Relaxed structures: amorphous Si72Y23Al5 oxynitride with 43% N

A learned potential made each cell by melting and quenching, and DFT then relaxed it at 0 K.

A cell of the glass, with its volume free (Al2N25O33Si27Y9), relaxed in r2SCAN+rVV10:
96
Lattice="10.6833 0 0 0 10.6833 0 0 0 10.6833" pbc="T T T"
N 7.937 5.982 0.038
O 1.282 1.108 0.21
O 3.336 3.759 0.247
O 0.985 5.539 0.16
Si 4.759 9.945 0.257
Y 1.213 3.339 0.409
O 6.179 10.596 0.532
Si 4.707 4.577 0.708
O 10.569 9.283 0.669
Si 8.453 1.983 0.862
N 4.693 6.357 0.852
N 2.304 7.67 1.101
Si 8.878 8.743 1.18
N 9.901 2.332 1.637
O 7.134 8.156 1.726
O 4.505 9.133 1.731
Si 7.798 6.637 1.76
Si 3.847 7.586 1.791
N 9.383 7.272 1.916
O 7.259 1.797 1.968
Y 0.297 0.31 2.12
O 8.775 10.129 2.083
N 5.143 3.749 2.198
Y 6.572 10.133 2.537
Y 0.762 7.294 2.617
O 1.236 3.503 2.755
Si 6.146 2.511 2.956
Si 10.311 3.203 3.05
N 7.027 5.826 3.07
O 2.064 0.9 3.44
O 3.735 7.396 3.415
N 5.166 1.273 3.542
Si 5.634 4.816 3.491
N 9.551 4.572 3.642
Y 3.129 2.922 3.771
N 0.777 9.319 3.904
N 6.786 3.569 4.15
Si 7.971 4.817 4.147
O 10.237 2.01 4.234
O 1.697 6.04 4.207
N 4.219 4.949 4.359
Si 2.078 10.297 4.473
Si 3.294 6.326 4.6
O 3.7 9.963 4.657
Si 4.719 0.533 5.006
Al 9.977 9.085 4.968
O 8.49 10.003 5.073
Y 0.004 5.541 5.465
N 9.662 7.473 5.649
O 3.739 1.666 5.81
Si 10.419 2.231 5.836
N 7.866 5.406 5.881
O 1.696 0.083 6.014
N 6.033 0.122 5.991
O 3.316 6.82 6.131
N 1.336 2.804 6.229
O 7.072 8.178 6.29
Si 7.381 9.78 6.257
O 9.485 3.526 6.415
Si 8.243 7.046 6.465
Si 2.323 1.405 6.738
O 9.98 1.039 6.759
Si 7.884 3.985 6.891
N 7.115 2.577 7.265
Si 6.445 1.045 7.443
N 0.96 5.495 7.434
Al 2.766 6.01 7.567
Si 1.393 3.843 7.713
O 3.052 4.171 7.769
N 7.669 10.505 7.862
O 8.576 7.043 8.125
N 2.493 1.464 8.387
O 5.302 1.032 8.52
Y 9.31 2.057 8.508
O 8.164 4.527 8.483
N 6.05 6.828 8.899
O 10.044 10.017 8.885
Y 4.367 2.842 8.976
N 0.33 3.411 8.984
Y 10.169 5.615 9.154
N 3.151 6.609 9.242
Si 8.434 10.094 9.321
Si 7.515 7.244 9.479
O 0.593 7.569 9.54
O 1.871 9.697 9.47
Si 2.331 0.534 9.767
Si 4.698 7.102 9.797
Si 0.403 9.163 9.789
O 4.578 8.744 9.916
Si 7.324 4.534 9.99
N 5.749 4.132 10.147
N 8.211 8.683 10.195
O 8.565 0.809 10.323
Si 1.922 6.827 10.38
O 8.225 3.247 10.544
O 3.713 0.472 10.643

A cell of the glass, with its volume free (Al2N27O36Si30Y9), relaxed in r2SCAN+rVV10:
104
Lattice="10.9445 0 0 0 10.9445 0 0 0 10.9445" pbc="T T T"
O 5.359 9.289 0.005
Si 1.837 8.244 0.072
O 2.616 9.796 0.126
N 6.561 2.558 0.355
O 4.323 0.586 0.618
Si 4.921 2.076 0.667
N 3.336 4.673 0.681
O 0.529 4.591 0.843
O 9.121 2.389 0.875
Y 7.291 6.632 0.85
O 7.645 10.402 0.876
Al 3.595 6.505 1.01
Al 4.142 9.893 1.12
O 0.713 0.168 1.374
O 8.063 4.706 1.41
Y 9.58 9.582 1.433
O 1.794 2.495 1.468
Si 7.774 3.11 1.463
Si 2.006 4.107 1.632
N 1.933 7.475 1.63
O 9.13 7.408 1.681
N 5.178 6.955 1.897
O 4.927 2.22 2.285
Si 0.929 1.449 2.371
Y 10.454 5.786 2.527
O 3.673 9.358 2.675
O 10.487 2.003 3.022
Si 2.517 8.265 3.023
N 7.596 2.571 3.13
N 1.717 4.686 3.126
O 1.946 0.92 3.485
O 9.657 10.165 3.475
Si 5.869 2.417 3.579
Si 5.053 7.053 3.585
Si 9.266 2.719 3.92
O 9.725 4.297 3.972
N 3.302 6.964 4.002
O 5.086 3.757 4.095
O 6.28 6.037 4.121
N 1.445 9.09 4.11
Si 2.202 5.657 4.373
O 0.688 6.519 4.465
O 7.439 9.167 4.459
Si 1.845 10.75 4.641
O 5.67 1.355 4.828
Si 8.968 9.586 4.793
O 5.244 8.172 4.877
Si 5.933 4.743 5.01
Si 0.492 8.039 5.162
N 9.721 8.061 5.224
N 3.263 10.697 5.486
O 0.583 0.235 5.554
N 9.45 2.219 5.553
Si 6.468 8.921 5.742
O 7.05 3.89 5.792
N 2.311 4.969 5.908
Si 4.644 0.471 6.023
Y 10.92 4.204 6.063
Y 3.313 8.562 6.122
Si 10.153 0.785 6.151
O 5.03 5.354 6.249
N 8.916 10.576 6.212
Y 7.282 1.449 6.508
O 1.249 8.153 6.548
N 5.865 10.307 6.485
Si 9.024 7.288 6.609
N 7.294 7.763 6.852
Si 3.525 5.259 7.002
N 9.188 5.54 7.064
O 1.053 2.811 7.336
N 4.396 1.517 7.361
O 3.416 6.779 7.611
Y 6.86 5.03 7.721
O 10.445 0.887 7.793
N 9.795 7.76 8.063
O 3.689 9.131 8.312
Si 4.759 2.784 8.365
N 6.485 2.89 8.405
N 4.073 4.381 8.393
Si 0.696 1.81 8.528
Si 9.41 6.254 8.689
Si 7.117 7.793 8.651
Y 9.747 9.789 8.665
O 5.541 7.295 8.938
Si 3.936 7.652 8.919
Y 3.788 0.135 9.266
N 1.602 0.661 9.416
O 8.422 1.569 9.393
N 7.82 6.337 9.382
N 7.652 9.165 9.439
O 1.798 4.357 9.498
O 6.171 0.468 9.687
Si 6.9 1.955 9.735
O 10.399 5.495 9.695
N 10.775 2.737 9.753
Si 3.323 4.109 9.987
N 4.151 2.583 10.074
Si 0.352 4.273 10.184
N 3.085 7.279 10.302
O 10.141 0.212 10.52
Si 9.633 1.755 10.454
N 0.375 9.008 10.539
Si 6.749 10.043 10.541
Si 0.976 10.652 10.702

A cell of the glass, with its volume free (Al2N25O33Si27Y9), relaxed in r2SCAN+rVV10:
96
Lattice="10.6472 0 0 0 10.6472 0 0 0 10.6472" pbc="T T T"
O 3.316 3.598 0.096
Si 10.438 7.028 0.191
O 4.261 0.712 0.397
Si 10.019 1.928 0.52
Si 7.473 3.911 0.561
O 4.916 5.596 0.569
N 8.653 2.742 0.692
N 6.012 3.042 0.846
N 9.902 0.362 0.934
Si 4.657 4.024 0.943
O 10.352 8.447 0.938
Al 1.955 2.976 1.006
O 5.096 8.62 1.053
Y 7.417 0.94 1.396
N 10.335 5.776 1.375
Si 3.429 8.782 1.498
N 7.48 5.048 1.836
Si 9.724 9.628 1.848
Si 3.963 0.833 1.966
O 8.129 9.537 2.237
O 2.877 1.997 2.278
Si 8.921 5.623 2.344
O 2.705 7.601 2.34
N 1.634 4.043 2.418
O 4.304 4.01 2.645
N 3.457 10.034 2.665
Si 0.537 5.197 2.758
O 5.244 0.983 3.023
Y 6.92 7.88 2.991
O 8.832 6.979 3.218
O 10.558 9.525 3.224
Si 2.874 3.409 3.342
O 7.902 1.824 3.416
O 9.752 4.704 3.543
Y 6.376 3.745 3.653
O 1.076 6.26 3.871
Si 2.368 7.275 3.957
Si 4.586 10.297 3.969
O 6.371 6.088 4.18
O 5.565 9.06 4.224
O 3.689 6.417 4.337
O 1.404 0.561 4.618
Si 0.693 9.799 4.588
N 2.75 3.155 4.946
Si 7.975 1.463 4.985
N 1.814 8.49 5.036
Si 5.091 6.128 5.188
O 8.034 8.033 5.344
Y 9.276 6.273 5.381
O 7.725 10.531 5.42
O 4.262 0.143 5.468
O 6.775 2.437 5.512
O 9.357 1.801 5.749
N 5.136 4.484 5.665
N 10.341 9.476 6.008
Si 3.623 3.945 6.122
Si 8.635 9.315 6.145
Y 2.42 1.198 6.344
N 4.972 7.181 6.523
Si 0.942 8.351 6.633
Y 5.678 9.37 6.612
N 0.189 6.87 6.912
O 2.933 5.207 7.045
O 3.768 2.831 7.339
Si 9.643 1.921 7.373
Y 6.102 2.977 7.504
O 8.11 5.84 7.469
N 0.673 1.963 7.595
Si 4.143 6.217 7.626
O 8.478 3.184 7.654
N 7.826 9.085 7.688
O 6.466 0.802 7.866
N 1.724 8.932 8.036
N 9.16 0.736 8.502
Si 8.751 4.613 8.453
O 5.209 5.187 8.513
Si 0.034 6.37 8.529
N 10.423 4.684 8.559
Al 7.881 7.375 8.575
Y 1.697 3.546 8.702
Si 7.669 10.596 8.665
O 2.814 0.746 8.813
N 3.726 7.017 9.067
O 4.84 9.587 9.114
Y 0.591 0.146 9.202
Si 2.323 7.973 9.341
N 9.377 7.013 9.506
O 7.62 4.525 9.665
N 6.421 7.408 9.718
Si 5.144 6.304 9.779
N 1.186 6.801 9.824
Si 3.629 10.458 9.794
Si 5.975 8.957 10.231
N 7.145 10.147 10.24
N 0.828 2.311 10.488
N 2.687 9.202 10.616

A cell of the glass, with its volume free (Al2N27O36Si30Y9), relaxed in r2SCAN+rVV10:
104
Lattice="10.8191 0 0 0 10.8191 0 0 0 10.8191" pbc="T T T"
O 9.455 4.869 0.258
Si 5.833 9.204 0.443
O 4.309 9.679 0.357
N 2.645 1.284 0.526
N 5.544 1.879 0.48
Si 7.961 4.841 0.83
Y 2.258 8.973 0.816
O 5.092 4.604 0.985
O 0.846 5.907 0.965
O 8.922 9.541 1.155
N 0.533 10.697 1.241
Si 2.402 5.77 1.359
O 9.859 2.503 1.451
Si 5.837 3.171 1.625
N 7.665 6.22 1.742
Si 1.813 0.791 1.885
N 7.468 3.538 1.877
O 3.11 7.126 1.928
Si 10.268 9.711 2.021
O 0.224 8.231 2.131
O 5.962 8.968 2.055
O 2.665 4.431 2.239
Y 4.886 0.276 2.271
Y 5.515 6.801 2.317
Si 8.936 3.072 2.647
N 2.796 10.544 2.807
O 1.28 1.93 2.924
N 4.862 2.789 2.988
Si 8.364 5.979 3.266
Si 3.68 3.976 3.437
O 9.662 10.112 3.515
N 9.365 4.601 3.562
Si 0.209 7.505 3.651
N 8.66 1.988 3.865
N 9.268 7.328 3.913
N 6.304 0.195 4.064
Al 8.182 0.281 4.109
N 4.285 5.468 4.096
N 0.923 6.034 4.123
O 6.85 5.998 4.138
Si 2.513 9.881 4.34
Si 1.488 2.135 4.497
N 1.135 8.791 4.49
O 2.878 3.053 4.621
Si 10.667 4.8 4.75
N 3.994 9.181 4.874
Si 5.661 5.318 5.07
N 0.192 3.024 5.182
Si 5.606 9.835 5.155
Al 10.623 10.044 5.172
N 1.591 0.498 5.288
Y 5.271 2.011 5.282
Si 9.465 2.087 5.347
Si 8.503 7.901 5.309
N 6.877 8.644 5.328
Y 2.594 6.969 5.36
O 5.932 3.919 5.712
N 9.337 0.43 5.791
O 9.66 8.793 6.109
O 10.576 5.269 6.349
O 8.535 2.786 6.44
O 5.359 6.445 6.44
N 8.118 6.769 6.503
N 5.662 10.805 6.62
Si 6.675 7.592 6.709
O 3.586 1.53 6.827
Si 2.094 0.752 6.981
O 2.981 5.361 7.068
O 1.342 7.87 7.133
Y 7.888 10.496 7.477
N 2.846 10.172 7.65
Si 4.366 0.234 7.682
Y 10.08 7.037 7.662
Si 4.184 6.144 7.776
O 1.143 1.66 7.884
Y 0.782 3.888 7.87
O 7.324 4.172 7.866
Si 8.256 2.851 8.041
O 3.725 7.657 8.099
N 6.459 8.522 8.055
Si 2.352 8.598 8.185
N 7.344 1.577 8.67
O 9.695 3.043 8.747
Si 6.801 5.073 9.017
N 5.132 5.437 9.002
O 0.156 5.784 9.12
O 7.802 6.343 9.134
N 4.717 0.816 9.222
Si 7.204 7.824 9.342
O 8.66 8.59 9.538
O 9.485 0.146 9.618
O 1.718 8.622 9.649
O 3.769 3.275 9.819
Si 6.301 1.073 9.875
O 0.952 3.705 10.198
Si 4.295 4.701 10.329
Si 3.933 1.764 10.443
O 7.057 4.319 10.391
Y 10.786 1.75 10.48
Si 8.596 9.972 10.466
N 6.905 10.367 10.526
Si 0.141 5.059 10.571
O 6.206 7.741 10.645
O 3.079 5.678 10.671

A cell of the glass, with its volume free (Al2N25O33Si27Y9), relaxed in r2SCAN+rVV10:
96
Lattice="10.6228 0 0 0 10.6228 0 0 0 10.6228" pbc="T T T"
Si 4.427 7.872 0.135
Si 9.476 8.683 0.061
O 7.877 9.08 0.24
Si 3.126 0.12 0.359
O 4.246 4.117 0.357
Y 6.679 0.798 0.522
Y 0.415 3.705 0.461
O 3.291 6.839 0.578
N 4.432 0.921 0.958
N 9.03 4.858 1.141
O 1.961 10.012 1.208
Y 6.397 4.76 1.253
O 1.038 5.597 1.422
O 5.468 8.017 1.36
O 10.361 8.44 1.405
Si 2.426 6.308 1.931
N 1.194 2.562 2.119
Y 3.616 2.687 2.07
Si 1.124 9.067 2.191
O 7.917 1.486 2.254
O 7.79 7.03 2.284
O 5.911 3.177 2.623
Si 6.327 7.525 2.661
Y 9.77 6.199 2.762
N 1.977 7.745 2.758
N 3.157 5.147 2.965
Y 10.095 1.357 3.062
O 5.611 6.146 3.192
Si 6.864 2.096 3.329
O 0.489 10.006 3.328
O 6.279 8.769 3.665
O 9.955 3.737 3.818
O 5.921 0.904 3.858
O 8.633 10.152 4.122
O 3.377 2.441 4.2
Y 1.538 3.905 4.183
Si 4.301 5.659 4.161
O 7.705 2.666 4.597
Al 2.154 7.554 4.598
O 8.234 5.321 4.745
Si 7.424 9.287 4.676
Si 8.803 3.788 4.945
N 0.581 6.52 4.89
O 4.878 4.386 5.058
O 3.986 10.406 5.128
N 3.697 6.846 5.156
O 8.249 7.919 5.224
Si 5.39 0.519 5.338
O 10.474 1.225 5.328
Y 10.361 9.552 5.439
O 1.901 9.124 5.508
Si 3.994 3.078 5.568
Si 7.859 6.453 5.892
N 6.598 10.062 5.963
N 5.123 1.913 6.322
N 2.538 3.62 6.255
Si 3.004 9.991 6.355
N 9.392 3.378 6.509
O 6.437 6.345 6.493
Si 0.257 6.595 6.529
Si 9.851 1.699 6.744
O 2.472 0.749 7.107
N 9.092 6.161 7.075
Y 4.519 6.809 7.201
N 0.061 8.14 7.243
N 8.835 0.368 7.406
N 3.799 9.045 7.474
Si 7.356 10.079 7.496
Si 9.732 4.618 7.649
N 0.717 5.248 7.578
Si 2.226 4.399 7.702
Si 5.701 1.843 7.929
O 7.143 2.592 8.083
Si 9.311 7.696 8.083
N 7.853 8.567 8.106
N 0.214 1.532 8.152
Si 1.891 1.562 8.429
N 3.601 5.16 8.408
N 6 0.127 8.548
Si 4.767 9.429 8.723
O 4.665 2.542 8.915
Si 9.669 0.569 8.983
N 2.144 3.194 9.042
N 9.064 4.274 9.175
N 5.379 7.91 9.329
Si 8.006 2.881 9.472
Si 3.791 3.833 9.451
O 2.295 0.668 9.704
Al 7.16 7.821 9.689
O 10.169 9.815 9.73
N 9.406 7.181 9.768
N 8.781 1.494 10.049
O 7.15 6.074 10.151
O 3.817 9.375 10.234
Si 8.749 5.61 10.305
O 6.86 3.08 10.598

A cell of the glass, with its volume free (Al2N25O33Si27Y9), relaxed in r2SCAN+rVV10:
96
Lattice="10.5891 0 0 0 10.5891 0 0 0 10.5891" pbc="T T T"
Y 7.738 5.377 0.108
N 2.668 8.486 0.098
N 5.414 6.315 0.2
O 0.815 3.696 0.316
Y 3.063 4.278 0.513
O 8.107 1.848 0.614
N 2.962 0.856 0.801
Si 0.296 5.129 0.891
O 0.082 8.118 0.911
Y 4.483 9.693 0.856
O 10.459 0.603 0.973
N 1.746 5.965 1.209
Si 1.751 7.65 1.228
Si 9.233 1.333 1.693
Si 5.271 6.402 1.841
N 9.443 5.221 1.917
O 4.449 7.696 2.327
Si 2.657 1.326 2.367
O 7.286 3.565 2.367
N 4.521 4.795 2.523
N 2.203 3.127 2.573
O 8.608 0.25 2.748
N 9.797 2.59 2.726
N 6.755 6.078 2.675
O 1.876 8.353 2.717
O 8.217 8.419 2.687
Si 8.829 3.958 2.913
Y 10.53 9.358 2.92
Al 8.585 6.69 3.046
O 4.079 1.2 3.104
Si 6.151 4.508 3.125
N 5.933 10.022 3.131
N 1.314 0.79 3.355
Si 0.786 2.384 3.377
Si 7.527 9.734 3.361
Si 3.113 4.276 3.514
O 10.087 7.241 3.861
O 2.296 5.578 4.032
Si 4.85 0.227 4.121
Y 3.401 7.655 4.192
N 8.723 4.707 4.448
N 6.109 3.972 4.741
O 0.748 3.23 4.805
O 3.592 3.366 4.766
O 3.781 9.787 4.876
Y 0.239 5.608 5.007
O 8.049 9.79 4.972
O 5.267 1.354 5.257
Si 4.961 2.934 5.475
Si 7.5 4.429 5.588
O 6.109 8.262 5.78
N 4.242 6.478 6.037
O 7.204 5.977 6.245
O 0.639 9.056 6.335
Si 7.233 9.318 6.307
Si 0.947 2.933 6.405
Si 5.779 6.846 6.501
O 1.646 6.545 6.674
O 0.962 1.381 6.764
O 9.809 6.718 6.761
Y 2.759 10.389 6.776
N 7.612 3.358 6.939
O 2.225 3.755 6.917
O 10.311 3.895 6.907
O 6.533 0.001 7.017
N 4.844 3.219 7.166
Si 0.486 7.654 7.165
Si 3.192 6.751 7.344
N 8.108 8.611 7.55
Y 10.051 10.45 7.714
Al 8.318 6.731 7.776
Si 9.038 3.635 7.903
N 3.022 8.351 7.875
Si 3.438 3.826 7.988
O 4.213 0.559 8.147
Si 6.284 3.2 8.084
O 5.994 6.808 8.158
Si 5.724 0.199 8.437
O 8.608 5.094 8.532
N 3.621 5.497 8.547
N 9.396 2.269 8.806
N 0.424 8.068 8.832
O 1.52 10.363 8.805
O 6.627 1.684 8.906
Si 5.229 5.751 9.234
Si 2.027 8.795 9.185
Si 7.65 9.042 9.242
O 2.985 3.006 9.296
N 6.105 4.289 9.341
N 8.678 10.368 9.461
Si 8.25 1.369 9.643
N 6.054 9.619 9.612
N 8.311 7.539 9.848
Y 1.321 1.574 10.14
Si 9.995 7.516 10.102
O 10.188 5.897 10.21
